Relaxed structures from a DFT study of the reaction B-N + H2O → B-OH + H-N of one molecule with one B-N bond in amorphous SiBCN with 8% H (modelled as Si28B24N54C8H10)

They can include metastable forms, forms that only their symmetry keeps from distorting, and reference structures, such as a clean host or a free molecule. Many lattices were held, and may come from another functional. Learned potentials proposed many of the starting structures, and made any amorphous part.

A cell of the film with the gas or its products, at a minimum along the reaction's path (24 B, 8 C, 12 H, 54 N, 1 O and 28 Si atoms), relaxed in r2SCAN+rVV10:
127
Lattice="10.8446 0.0363 -0.2325 0.0377 11.1321 0.0623 -0.2344 0.0622 10.9848" pbc="T T T"
N 6.29 0.484 0.081
N 4.605 4.114 0.124
H 8.803 0.99 0.195
N 8.06 6.866 0.17
B 2.218 7.256 0.253
N 4.112 1.303 0.392
Si 3.414 2.862 0.36
N 3.642 7.697 0.498
N 8.423 1.855 0.568
C 7.375 4.084 0.558
H 0.224 7.741 0.745
B 5.839 4.587 0.874
N 1.179 8.058 0.908
C 1.338 11.107 1.025
B 6.264 9.043 1.3
Si 5.28 0.402 1.464
Si 7.313 6.714 1.689
N 5.786 5.744 1.769
N 5.124 9.828 1.76
Si 1.24 9.476 1.939
N 2.653 2.651 1.992
B 8.128 4.294 2.01
Si 1.602 1.3 2.098
Si 3.967 8.54 2.076
Si 7.804 1.675 2.18
N 7.017 8.302 2.286
H 2.926 5.072 2.494
N 8.622 0.266 2.591
N 8.281 5.639 2.568
N 6.138 1.233 2.661
N 2.697 9.358 2.824
N 8.418 3.171 2.905
H 8.063 10.648 2.991
N 0.014 9.669 3.119
Si 10.157 0.115 3.245
N 0.392 1.474 3.294
N 3.525 4.774 3.269
Si 4.93 5.769 3.263
N 4.442 7.411 3.357
Si 3.324 3.093 3.589
B 6.784 8.357 3.723
Si 5.396 0.929 4.241
Si 7.729 5.789 4.172
B 2.855 9.992 4.181
C 3.672 0.145 4.459
B 0.692 2.314 4.463
N 4.753 2.607 4.508
N 6.096 5.14 4.461
H 1.696 5.337 4.523
N 7.484 7.424 4.534
N 5.781 9.067 4.521
Si 8.818 3.327 4.617
B 4.695 8.137 4.616
N 2.082 2.639 4.73
Si 0.116 9.289 4.852
N 9.009 5.039 5.018
H 0.117 5.301 4.996
C 10.039 10.9 5.067
N 10.45 2.736 5.225
O 1.037 5.619 5.196
H 10.704 7.135 5.23
N 10.165 7.983 5.296
C 1.871 9.142 5.289
N 6.763 11.154 5.297
N 7.359 2.844 5.362
Si 5.837 3.683 5.368
H 7.063 7.454 5.462
B 6.135 9.883 5.644
Si 2.826 1.324 5.747
H 2.905 4.022 5.713
N 4.012 7.941 5.84
Si 8.438 10.87 5.869
B 2.561 7.894 5.998
H 7.44 2.214 6.149
N 1.438 0.4 6.309
N 3.081 4.855 6.264
B 9.134 8 6.258
Si 10.601 0.988 6.358
B 8.991 5.348 6.442
B 2.07 10.19 6.405
N 8.488 9.263 6.62
B 1.847 5.561 6.702
N 8.885 0.931 6.999
N 5.213 3.811 7.029
N 8.795 6.692 6.951
N 2.205 6.973 7.123
N 5.925 9.438 7.066
Si -0.113 3.534 7.234
N 9.148 4.139 7.257
B 4.01 4.635 7.301
Si 4.379 8.802 7.301
N 3.137 9.995 7.348
H 5.762 0.596 7.545
C 3.454 1.821 7.527
B 4.974 2.444 7.51
N 6.101 1.55 7.667
N 0.981 4.768 7.718
N 0.326 2.087 7.921
Si 7.448 9.321 7.932
B 3.232 6.765 8.168
Si 3.336 0.138 8.34
Si 7.743 1.3 8.26
B 8.222 6.66 8.27
B 8.394 4.054 8.487
Si 1.868 2.09 8.662
C 3.548 5.282 8.7
N 4.08 7.845 8.676
N 8.006 5.374 8.939
N 7.741 7.905 8.879
N 7.555 10.743 8.956
N 8.045 2.807 9.209
Si 1.89 4.858 9.272
N 1.957 0.464 9.367
N 4.672 10.99 9.397
N 2.023 3.223 10
B 4.449 5.094 9.956
Si 6.217 10.462 9.982
N 5.518 6.066 10.097
Si 4.727 7.642 10.26
B 7.352 7.948 10.265
B 4.767 0.785 10.415
Si 7.152 5.563 10.372
N 1.478 6.135 10.454
B 1.569 0.206 10.627
H 0.462 6.131 10.579
B 7.75 2.919 10.681
C 6.155 8.808 10.733

A cell of the film after the reaction (24 B, 8 C, 12 H, 54 N, 1 O and 28 Si atoms), relaxed in r2SCAN+rVV10:
127
Lattice="10.8446 0.0363 -0.2325 0.0377 11.1321 0.0623 -0.2344 0.0622 10.9848" pbc="T T T"
N 6.275 0.486 0.064
N 4.614 4.103 0.116
H 8.785 0.991 0.18
N 8.055 6.879 0.157
B 2.214 7.258 0.243
N 4.098 1.3 0.387
Si 3.412 2.863 0.369
C 7.379 4.093 0.543
N 3.635 7.703 0.485
N 8.405 1.857 0.552
H 0.217 7.726 0.743
B 5.848 4.585 0.859
N 1.17 8.059 0.891
C 1.36 11.108 1.03
B 6.248 9.049 1.285
Si 5.271 0.403 1.449
N 5.782 5.751 1.739
Si 7.311 6.727 1.675
N 5.105 9.832 1.743
Si 1.227 9.473 1.926
N 2.661 2.656 2.003
B 8.123 4.303 2.001
Si 1.64 1.279 2.13
Si 3.952 8.543 2.061
Si 7.798 1.682 2.168
N 6.996 8.312 2.275
N 8.623 0.278 2.58
N 6.128 1.231 2.648
N 8.261 5.648 2.559
N 2.679 9.343 2.822
N 8.406 3.175 2.893
H 2.744 5.224 2.859
H 8.074 10.637 2.942
N 0.002 9.672 3.102
Si 10.157 0.119 3.239
Si 4.924 5.768 3.217
N 0.402 1.472 3.299
N 3.533 4.786 3.338
N 4.425 7.404 3.333
Si 3.311 3.104 3.592
B 6.739 8.362 3.71
Si 5.381 0.921 4.223
Si 7.688 5.792 4.159
B 2.822 9.984 4.169
C 3.631 0.157 4.427
N 6.059 5.131 4.43
B 0.672 2.326 4.461
N 4.737 2.597 4.498
N 7.418 7.422 4.523
N 5.727 9.076 4.504
Si 8.794 3.337 4.611
B 4.659 8.129 4.596
N 2.062 2.675 4.747
Si 0.081 9.265 4.834
H 0.926 4.957 4.885
N 8.892 5.022 5.028
H 10.577 7.057 5.09
C 10.027 10.897 5.057
N 10.43 2.742 5.217
N 10.105 7.958 5.222
N 7.335 2.814 5.339
Si 5.835 3.669 5.331
C 1.839 9.143 5.287
N 6.735 11.146 5.287
H 3.439 5.376 5.446
O 0.891 5.736 5.453
H 7.01 7.452 5.457
B 6.106 9.876 5.632
Si 2.801 1.323 5.734
H 2.74 3.957 5.831
N 3.978 7.907 5.825
Si 8.423 10.865 5.852
B 2.518 7.895 5.998
H 7.398 2.148 6.096
N 3.029 4.868 6.238
B 9.117 7.998 6.223
N 1.421 0.405 6.306
Si 10.578 0.998 6.344
B 8.97 5.358 6.416
B 2.047 10.193 6.395
N 8.477 9.267 6.604
B 1.691 5.628 6.665
N 8.779 6.704 6.933
N 8.861 0.937 6.977
N 5.193 3.835 7.002
N 5.906 9.416 7.049
N 2.189 6.987 7.145
Si -0.119 3.552 7.228
N 9.153 4.156 7.251
B 4.014 4.623 7.346
Si 4.357 8.787 7.287
N 3.13 10 7.327
H 5.736 0.615 7.548
C 3.434 1.839 7.51
B 4.954 2.455 7.495
N 6.08 1.569 7.652
N 1.016 4.729 7.758
N 0.305 2.091 7.911
Si 7.436 9.323 7.913
Si 7.73 1.312 8.241
B 3.209 6.762 8.167
Si 3.317 0.145 8.323
B 8.215 6.671 8.25
B 8.393 4.066 8.471
Si 1.841 2.097 8.664
C 3.555 5.254 8.691
N 4.066 7.835 8.67
N 7.996 5.384 8.923
N 7.732 7.915 8.867
N 7.531 10.753 8.929
N 8.037 2.815 9.192
Si 1.893 4.845 9.283
N 1.944 0.469 9.359
N 4.657 11.002 9.377
N 2.028 3.219 10.009
B 4.459 5.081 9.953
Si 6.2 10.468 9.961
N 5.512 6.068 10.083
Si 4.722 7.644 10.252
B 7.345 7.96 10.25
B 4.751 0.789 10.403
Si 7.153 5.574 10.359
N 1.486 6.14 10.438
H 0.466 6.147 10.534
B 1.577 0.212 10.629
B 7.744 2.926 10.665
C 6.143 8.815 10.717

A cell of the film with the gas or its products, at a minimum along the reaction's path (24 B, 8 C, 12 H, 54 N, 1 O and 28 Si atoms), relaxed in r2SCAN+rVV10:
127
Lattice="10.8446 0.0363 -0.2325 0.0377 11.1321 0.0623 -0.2344 0.0622 10.9848" pbc="T T T"
N 6.245 0.504 0.11
H 8.746 1.014 0.223
N 4.555 4.122 0.151
N 7.998 6.884 0.211
B 2.169 7.242 0.334
N 4.064 1.313 0.434
Si 3.368 2.871 0.417
N 3.589 7.714 0.547
N 8.39 1.887 0.606
C 7.313 4.099 0.598
H 10.086 3.193 0.716
O 10.56 4.046 0.67
H 0.171 7.7 0.807
B 5.783 4.604 0.907
N 1.12 8.038 0.968
C 1.346 11.093 1.099
H 0.594 3.827 1.268
B 6.206 9.06 1.343
Si 5.233 0.412 1.494
Si 7.257 6.732 1.73
N 5.728 5.77 1.79
N 5.061 9.844 1.798
N 2.604 2.661 2.044
B 8.086 4.317 2.048
Si 1.183 9.46 1.982
Si 3.914 8.546 2.122
Si 1.674 1.221 2.247
Si 7.756 1.695 2.223
N 6.95 8.32 2.333
N 8.585 0.287 2.621
N 8.216 5.66 2.612
N 6.091 1.236 2.692
N 8.358 3.186 2.946
H 2.709 5.226 2.851
N 2.631 9.328 2.882
N 10.801 9.704 2.925
H 8.032 10.646 2.981
Si 10.116 0.122 3.286
N 0.365 1.467 3.348
N 3.497 4.784 3.324
Si 4.87 5.775 3.281
N 4.382 7.413 3.398
Si 3.259 3.132 3.636
B 6.691 8.367 3.768
Si 7.647 5.799 4.209
B 2.772 9.979 4.216
Si 5.333 0.94 4.262
C 3.562 0.172 4.446
B 0.627 2.338 4.5
N 4.687 2.604 4.528
N 6.024 5.143 4.475
N 7.381 7.432 4.581
N 5.678 9.078 4.565
Si 8.746 3.349 4.66
B 4.611 8.126 4.665
N 2.016 2.673 4.781
Si 0.04 9.266 4.885
H 10.405 7.016 5.016
N 8.886 5.044 5.074
C 9.979 10.891 5.105
N 10.382 2.745 5.268
N 10.072 7.939 5.277
C 1.795 9.138 5.345
N 6.688 11.154 5.336
N 7.278 2.848 5.392
Si 5.76 3.693 5.378
H 6.962 7.453 5.51
H 2.609 4.096 5.739
B 6.063 9.884 5.684
Si 2.745 1.349 5.782
N 3.933 7.916 5.899
Si 8.377 10.872 5.903
B 2.484 7.899 6.064
H 7.34 2.192 6.158
N 1.37 0.41 6.349
N 2.873 4.918 6.287
B 9.067 7.987 6.278
Si 10.531 1.01 6.385
B 2.004 10.203 6.444
B 8.911 5.355 6.475
N 8.45 9.266 6.659
N 8.815 0.947 7.025
Si 10.664 3.596 7.043
N 5.07 3.845 7.014
B 1.825 5.61 7.005
N 8.719 6.701 6.986
N 5.874 9.426 7.102
N 2.099 7.037 7.244
N 9.084 4.149 7.301
B 3.873 4.668 7.29
Si 4.323 8.807 7.343
N 3.096 10.017 7.367
B 4.879 2.479 7.531
H 5.679 0.644 7.586
C 3.377 1.835 7.562
N 6.022 1.598 7.695
N 0.876 4.82 7.831
N 0.27 2.113 7.956
Si 7.402 9.33 7.966
Si 7.669 1.325 8.282
B 8.158 6.674 8.307
B 3.162 6.809 8.266
Si 3.275 0.151 8.378
B 8.332 4.072 8.528
Si 1.8 2.088 8.715
C 3.46 5.304 8.739
N 4.021 7.878 8.738
N 7.689 7.923 8.923
N 7.934 5.389 8.973
N 7.487 10.766 8.973
N 7.969 2.822 9.246
N 1.9 0.466 9.418
Si 1.822 4.854 9.397
N 4.619 11.014 9.429
B 4.393 5.104 9.986
Si 6.161 10.478 10.012
N 1.981 3.213 10.051
N 5.457 6.08 10.122
Si 4.678 7.656 10.318
B 7.299 7.967 10.307
B 4.718 0.807 10.449
Si 7.098 5.58 10.414
N 1.443 6.078 10.605
B 1.549 0.208 10.695
B 7.673 2.938 10.713
C 6.103 8.83 10.775
H 0.463 5.946 10.878

A cell of the film with the gas or its products, at a minimum along the reaction's path (24 B, 8 C, 12 H, 54 N, 1 O and 28 Si atoms), relaxed in r2SCAN+rVV10:
127
Lattice="10.8446 0.0363 -0.2325 0.0377 11.1321 0.0623 -0.2344 0.0622 10.9848" pbc="T T T"
N 6.224 0.469 0.071
N 4.536 4.098 0.11
H 8.743 0.976 0.19
N 7.994 6.848 0.168
B 2.156 7.241 0.277
N 4.047 1.291 0.392
Si 3.347 2.848 0.379
N 3.58 7.68 0.507
N 8.36 1.84 0.566
C 7.304 4.066 0.551
H 0.161 7.731 0.754
B 5.768 4.577 0.861
N 1.116 8.053 0.908
C 1.279 11.094 1.031
B 6.198 9.028 1.298
Si 5.215 0.382 1.456
Si 7.247 6.7 1.686
N 5.725 5.733 1.756
N 5.055 9.81 1.755
Si 1.179 9.466 1.94
N 2.579 2.64 1.998
B 8.041 4.269 2.008
Si 1.543 1.28 2.115
Si 3.901 8.523 2.083
Si 7.739 1.652 2.178
H 0.544 4.483 2.188
N 6.944 8.286 2.287
N 8.566 0.251 2.595
N 8.223 5.623 2.565
N 6.078 1.198 2.655
H 10.335 5.298 2.777
N 2.631 9.341 2.829
N 8.333 3.154 2.901
N 10.796 9.685 2.884
H 8.009 10.628 2.987
O 0.362 4.824 3.077
H 2.611 5.258 3.1
Si 4.847 5.746 3.243
Si 10.101 0.098 3.252
N 0.323 1.464 3.297
N 3.476 4.761 3.317
N 4.364 7.388 3.357
Si 3.24 3.102 3.601
B 6.693 8.337 3.723
Si 5.322 0.904 4.229
Si 7.634 5.768 4.17
B 2.785 9.969 4.186
N 6.019 5.117 4.428
C 3.597 0.122 4.461
B 0.612 2.343 4.45
N 4.682 2.576 4.472
N 7.391 7.404 4.532
N 5.684 9.045 4.521
Si 8.738 3.318 4.619
B 4.61 8.101 4.623
N 2.009 2.626 4.744
Si 0.045 9.242 4.843
N 8.877 5.016 5.028
H 10.448 6.995 5.015
C 9.979 10.863 5.068
N 10.372 2.72 5.229
N 10.08 7.913 5.243
N 7.269 2.82 5.349
Si 5.749 3.662 5.326
C 1.798 9.111 5.297
N 6.697 11.121 5.295
H 6.977 7.431 5.464
B 6.062 9.857 5.64
Si 2.743 1.306 5.739
H 2.594 4.064 5.689
N 3.935 7.89 5.857
Si 8.377 10.842 5.865
B 2.485 7.872 6.014
H 7.328 2.163 6.115
N 2.861 4.883 6.241
B 9.071 7.961 6.24
N 1.366 0.375 6.317
Si 10.532 0.981 6.344
B 8.904 5.327 6.43
B 2 10.167 6.407
N 8.448 9.235 6.621
N 8.719 6.673 6.945
N 8.815 0.916 6.989
Si 10.656 3.569 6.983
N 5.064 3.814 6.964
B 1.816 5.585 6.951
N 5.869 9.398 7.059
B 3.865 4.632 7.239
N 2.098 7.008 7.193
N 9.076 4.12 7.254
Si 4.318 8.78 7.302
N 3.079 9.977 7.342
H 5.674 0.615 7.55
C 3.371 1.809 7.526
B 4.874 2.449 7.488
N 6.019 1.57 7.656
N 0.86 4.802 7.779
N 0.267 2.093 7.907
Si 7.395 9.302 7.924
Si 7.667 1.295 8.242
B 3.16 6.776 8.216
Si 3.262 0.123 8.335
B 8.157 6.645 8.266
B 8.329 4.038 8.483
Si 1.794 2.071 8.666
C 3.456 5.269 8.69
N 4.021 7.841 8.694
N 7.938 5.359 8.936
N 7.684 7.892 8.881
N 7.477 10.736 8.935
N 7.977 2.792 9.205
Si 1.812 4.838 9.334
N 1.883 0.446 9.368
N 4.603 10.982 9.389
B 4.381 5.071 9.94
N 1.946 3.201 10.015
Si 6.147 10.448 9.97
N 5.448 6.047 10.082
Si 4.669 7.626 10.275
B 7.292 7.935 10.264
B 4.701 0.776 10.409
Si 7.085 5.547 10.367
N 1.404 6.115 10.491
B 1.503 0.191 10.632
H 0.384 6.15 10.571
B 7.681 2.901 10.677
C 6.095 8.796 10.731

A cell of the film after the reaction (24 B, 8 C, 12 H, 54 N, 1 O and 28 Si atoms), relaxed in r2SCAN+rVV10:
127
Lattice="10.8446 0.0363 -0.2325 0.0377 11.1321 0.0623 -0.2344 0.0622 10.9848" pbc="T T T"
N 6.248 0.474 0.083
H 8.734 0.977 0.229
N 4.595 4.094 0.163
N 8.021 6.859 0.175
B 2.185 7.219 0.317
N 4.069 1.284 0.402
Si 3.391 2.85 0.411
C 7.352 4.078 0.547
N 3.609 7.683 0.529
N 8.363 1.854 0.583
H 0.19 7.72 0.734
B 5.869 4.509 0.922
N 1.139 8.029 0.942
H 10.224 3.56 1.073
C 1.341 11.08 1.072
O 9.887 4.428 1.33
B 6.215 9.045 1.31
Si 5.243 0.394 1.469
Si 7.252 6.725 1.675
B 8.529 4.278 1.827
N 5.834 5.685 1.827
N 5.071 9.821 1.769
N 2.642 2.618 2.036
Si 1.198 9.451 1.962
Si 3.927 8.526 2.099
Si 1.641 1.234 2.191
Si 7.757 1.71 2.217
N 6.959 8.299 2.3
N 8.582 0.286 2.608
N 8.33 5.738 2.597
N 6.087 1.215 2.675
H 9.283 6.11 2.68
H 2.736 5.168 2.8
N 8.361 3.176 2.938
N 2.647 9.31 2.863
N 10.808 9.69 2.898
H 8.027 10.643 2.955
Si 10.114 0.111 3.261
N 0.371 1.454 3.327
N 3.521 4.747 3.298
Si 4.888 5.74 3.269
N 4.405 7.381 3.367
Si 3.281 3.094 3.624
B 6.697 8.338 3.735
Si 5.343 0.907 4.245
Si 7.622 5.753 4.224
B 2.794 9.961 4.205
C 3.595 0.132 4.459
B 0.647 2.319 4.486
N 4.704 2.571 4.529
N 6.032 5.102 4.472
N 5.693 9.053 4.534
Si 8.761 3.316 4.61
N 7.381 7.396 4.552
B 4.626 8.101 4.637
N 2.038 2.641 4.768
Si 0.057 9.256 4.859
N 8.911 5.023 5.03
H 10.504 7.01 5.078
C 9.995 10.873 5.08
N 10.088 7.921 5.243
N 10.408 2.727 5.255
C 1.807 9.112 5.323
N 6.707 11.129 5.31
N 7.309 2.826 5.391
Si 5.783 3.643 5.381
H 6.972 7.445 5.486
H 2.651 4.056 5.738
B 6.076 9.862 5.654
Si 2.767 1.316 5.768
N 3.948 7.892 5.87
Si 8.391 10.852 5.873
B 2.5 7.871 6.04
H 7.402 2.189 6.168
B 9.083 7.968 6.246
N 1.385 0.384 6.332
N 2.911 4.884 6.279
Si 10.55 0.987 6.365
B 8.94 5.335 6.438
B 2.014 10.175 6.425
N 8.457 9.241 6.622
N 8.741 6.681 6.95
N 8.833 0.918 7.002
Si 10.689 3.567 7.01
N 5.099 3.815 7.017
B 1.856 5.576 6.988
N 5.885 9.402 7.071
N 2.122 7.005 7.221
N 9.113 4.136 7.267
B 3.904 4.638 7.293
Si 4.334 8.786 7.315
N 3.1 9.986 7.351
B 4.898 2.447 7.526
H 5.697 0.612 7.574
C 3.392 1.81 7.553
N 6.041 1.566 7.684
N 0.904 4.789 7.81
N 0.285 2.089 7.941
Si 7.413 9.307 7.934
B 3.183 6.782 8.249
Si 7.694 1.298 8.261
B 8.173 6.651 8.269
Si 3.283 0.123 8.357
B 8.355 4.05 8.49
Si 1.814 2.068 8.702
C 3.483 5.279 8.742
N 4.038 7.856 8.712
N 7.944 5.368 8.93
N 7.7 7.898 8.887
N 7.503 10.737 8.947
N 8.013 2.795 9.209
N 1.909 0.44 9.396
Si 1.841 4.832 9.384
N 4.628 10.976 9.402
N 1.983 3.194 10.05
B 4.417 5.085 10.001
Si 6.175 10.454 9.983
N 5.471 6.074 10.116
Si 4.695 7.639 10.29
B 7.314 7.943 10.271
B 4.724 0.772 10.421
Si 7.108 5.548 10.373
N 1.453 6.051 10.596
B 1.555 0.187 10.67
B 7.703 2.913 10.675
C 6.121 8.807 10.746
H 0.483 5.913 10.903

A cell of the film with the gas or its products, at a minimum along the reaction's path (24 B, 8 C, 12 H, 54 N, 1 O and 28 Si atoms), relaxed in r2SCAN+rVV10:
127
Lattice="10.8446 0.0363 -0.2325 0.0377 11.1321 0.0623 -0.2344 0.0622 10.9848" pbc="T T T"
N 6.217 0.425 0.037
H 8.728 0.922 0.143
N 4.543 4.056 0.102
N 8.008 6.804 0.133
B 2.153 7.184 0.247
N 4.042 1.241 0.364
Si 3.352 2.807 0.352
N 8.35 1.787 0.521
C 7.313 4.022 0.516
N 3.578 7.633 0.487
H 0.159 7.673 0.725
B 5.779 4.526 0.843
N 1.114 7.992 0.888
C 1.26 11.037 1.003
B 6.203 8.982 1.274
Si 5.215 0.336 1.423
N 5.743 5.688 1.74
Si 7.265 6.652 1.652
N 5.058 9.761 1.735
Si 1.172 9.408 1.915
N 2.58 2.576 1.973
B 8.075 4.227 1.961
Si 1.519 1.242 2.062
Si 7.747 1.605 2.138
Si 3.897 8.477 2.052
N 6.951 8.235 2.258
N 8.57 0.198 2.546
N 8.232 5.572 2.524
N 6.087 1.142 2.621
H 2.725 5.121 2.744
N 2.627 9.291 2.807
N 8.364 3.105 2.853
N 10.787 9.625 2.857
H 8.01 10.572 2.925
N 3.515 4.683 3.217
Si 4.867 5.695 3.214
N 0.325 1.401 3.27
N 4.364 7.34 3.342
Si 10.133 11.173 3.28
Si 3.249 3.042 3.572
B 6.709 8.278 3.689
Si 7.676 5.707 4.124
Si 5.329 0.832 4.191
B 2.777 9.926 4.163
B 0.634 2.246 4.436
N 4.695 2.502 4.428
N 6.04 5.047 4.438
C 3.609 0.052 4.456
N 7.402 7.337 4.489
N 5.708 8.987 4.498
Si 8.772 3.259 4.565
B 4.602 8.104 4.573
N 2.021 2.561 4.71
Si 0.029 9.195 4.816
N 8.904 4.954 4.997
H 10.441 6.946 4.992
C 9.967 10.815 5.036
N 10.389 2.662 5.193
N 10.076 7.865 5.223
N 7.32 2.711 5.28
Si 5.793 3.523 5.29
C 1.777 9.075 5.275
N 6.698 11.069 5.255
H 7.04 7.395 5.439
B 6.065 9.814 5.615
Si 2.749 1.253 5.72
N 3.919 7.928 5.833
Si 8.37 10.791 5.832
H 2.745 3.924 5.913
H 5.693 5.71 6.046
B 2.462 7.855 6.006
H 7.424 2.104 6.083
N 2.984 4.88 6.162
B 9.069 7.91 6.218
N 1.345 0.345 6.264
Si 10.517 0.939 6.32
B 8.923 5.274 6.4
H 4.63 6.793 6.397
B 1.967 10.142 6.376
N 8.427 9.18 6.585
O 5.194 6.029 6.849
Si 10.684 3.524 6.945
N 5.13 3.688 6.918
B 1.924 5.506 6.88
N 8.713 6.62 6.911
N 8.805 0.86 6.962
N 5.855 9.379 7.038
N 9.104 4.077 7.229
B 4.168 4.842 7.159
N 2.137 6.954 7.163
Si 4.29 8.823 7.317
N 3.031 9.965 7.329
B 4.868 2.371 7.449
H 5.672 0.518 7.527
C 3.356 1.764 7.503
N 6.006 1.476 7.627
N 0.944 4.714 7.692
N 0.254 2.042 7.885
Si 7.387 9.253 7.9
Si 7.652 1.239 8.214
B 8.14 6.591 8.228
B 3.141 6.776 8.246
Si 3.243 0.099 8.329
B 8.331 3.988 8.446
Si 1.786 2.042 8.639
C 3.473 5.281 8.703
N 3.998 7.863 8.693
N 7.671 7.839 8.845
N 7.928 5.306 8.896
N 7.479 10.679 8.915
N 7.968 2.741 9.164
N 1.865 0.415 9.348
Si 1.851 4.79 9.289
N 4.589 10.919 9.366
B 4.374 5.059 9.944
Si 6.145 10.399 9.946
N 1.956 3.159 9.988
N 5.455 6.022 10.08
B 7.294 7.888 10.233
Si 7.087 5.505 10.334
Si 4.67 7.592 10.255
B 4.692 0.724 10.38
N 1.411 6.057 10.464
B 1.48 0.145 10.605
B 7.677 2.854 10.636
H 0.398 6.034 10.611
C 6.102 8.754 10.711

A cell of the film with the gas or its products, at a minimum along the reaction's path (24 B, 8 C, 12 H, 54 N, 1 O and 28 Si atoms), relaxed in r2SCAN+rVV10:
127
Lattice="10.8446 0.0363 -0.2325 0.0377 11.1321 0.0623 -0.2344 0.0622 10.9848" pbc="T T T"
N 6.225 0.429 0.035
N 4.541 4.057 0.065
N 8.002 6.813 0.139
H 8.732 0.935 0.156
B 2.163 7.205 0.24
Si 3.352 2.805 0.333
N 4.048 1.248 0.353
N 8.354 1.801 0.531
C 7.309 4.032 0.515
N 3.586 7.642 0.474
H 0.166 7.699 0.7
B 5.775 4.543 0.815
N 1.121 8.015 0.869
C 1.26 11.058 0.98
B 6.206 8.988 1.269
Si 5.22 0.344 1.42
N 5.717 5.714 1.692
Si 7.251 6.664 1.653
N 5.062 9.772 1.724
N 2.574 2.59 1.949
Si 1.179 9.431 1.896
Si 1.511 1.256 2.048
B 8.058 4.24 1.973
Si 3.906 8.487 2.045
Si 7.741 1.622 2.145
N 6.946 8.247 2.263
N 8.206 5.582 2.531
N 8.559 0.212 2.556
N 6.076 1.167 2.62
H 2.693 5.132 2.747
N 2.633 9.31 2.784
N 10.799 9.654 2.84
N 8.348 3.116 2.87
H 8.001 10.586 2.939
Si 10.092 0.058 3.211
N 3.485 4.7 3.223
Si 4.853 5.704 3.18
N 0.315 1.425 3.256
N 4.36 7.347 3.323
Si 3.242 3.044 3.542
B 6.703 8.289 3.704
Si 7.636 5.727 4.131
B 2.787 9.932 4.144
Si 5.325 0.852 4.192
N 6.011 5.045 4.347
C 3.604 0.075 4.428
B 0.614 2.276 4.421
N 4.666 2.522 4.443
N 7.394 7.353 4.508
N 5.688 8.997 4.501
Si 8.734 3.286 4.588
B 4.607 8.069 4.583
N 2.007 2.588 4.693
Si 0.047 9.209 4.795
H 10.434 6.964 4.945
N 8.871 4.98 5.006
C 9.98 10.826 5.029
N 10.377 2.689 5.187
N 10.079 7.885 5.181
N 7.265 2.777 5.314
Si 5.745 3.608 5.265
C 1.8 9.074 5.253
N 6.698 11.08 5.254
H 6.996 7.345 5.453
H 2.592 4.032 5.627
B 6.059 9.819 5.618
Si 2.754 1.265 5.695
N 3.933 7.851 5.828
Si 8.377 10.797 5.826
B 2.479 7.837 5.979
H 7.32 2.12 6.08
N 2.857 4.839 6.198
B 9.105 7.926 6.215
N 1.369 0.34 6.265
Si 10.533 0.935 6.309
B 8.941 5.305 6.407
H 5.231 6.522 6.418
B 2 10.132 6.363
N 8.447 9.192 6.581
N 8.817 0.875 6.949
N 5.058 3.764 6.923
B 1.812 5.544 6.917
O 6.044 6.391 6.945
N 8.837 6.645 6.947
Si 10.659 3.525 6.952
N 5.859 9.393 7.045
N 9.086 4.08 7.221
B 3.837 4.566 7.208
N 2.089 6.967 7.152
H 5.997 5.473 7.271
Si 4.316 8.752 7.285
N 3.072 9.94 7.304
H 5.683 0.569 7.525
C 3.374 1.766 7.485
B 4.877 2.396 7.45
N 6.023 1.526 7.623
N 0.869 4.753 7.747
N 0.27 2.046 7.868
Si 7.402 9.257 7.892
Si 7.675 1.255 8.21
B 8.214 6.621 8.242
B 3.142 6.745 8.189
Si 3.266 0.082 8.299
B 8.348 4.003 8.455
Si 1.798 2.03 8.626
C 3.453 5.23 8.648
N 3.982 7.819 8.678
N 7.966 5.327 8.907
N 7.735 7.869 8.862
N 7.485 10.699 8.902
N 7.983 2.755 9.17
N 1.885 0.406 9.325
Si 1.812 4.797 9.305
N 4.607 10.94 9.352
B 4.387 5.033 9.897
Si 6.155 10.408 9.934
N 1.951 3.158 9.973
N 5.456 6.006 10.031
Si 4.676 7.586 10.239
B 7.313 7.903 10.232
Si 7.099 5.516 10.332
B 4.703 0.732 10.373
N 1.416 6.07 10.466
B 1.495 0.151 10.585
B 7.683 2.866 10.643
H 0.401 6.065 10.601
C 6.103 8.755 10.697
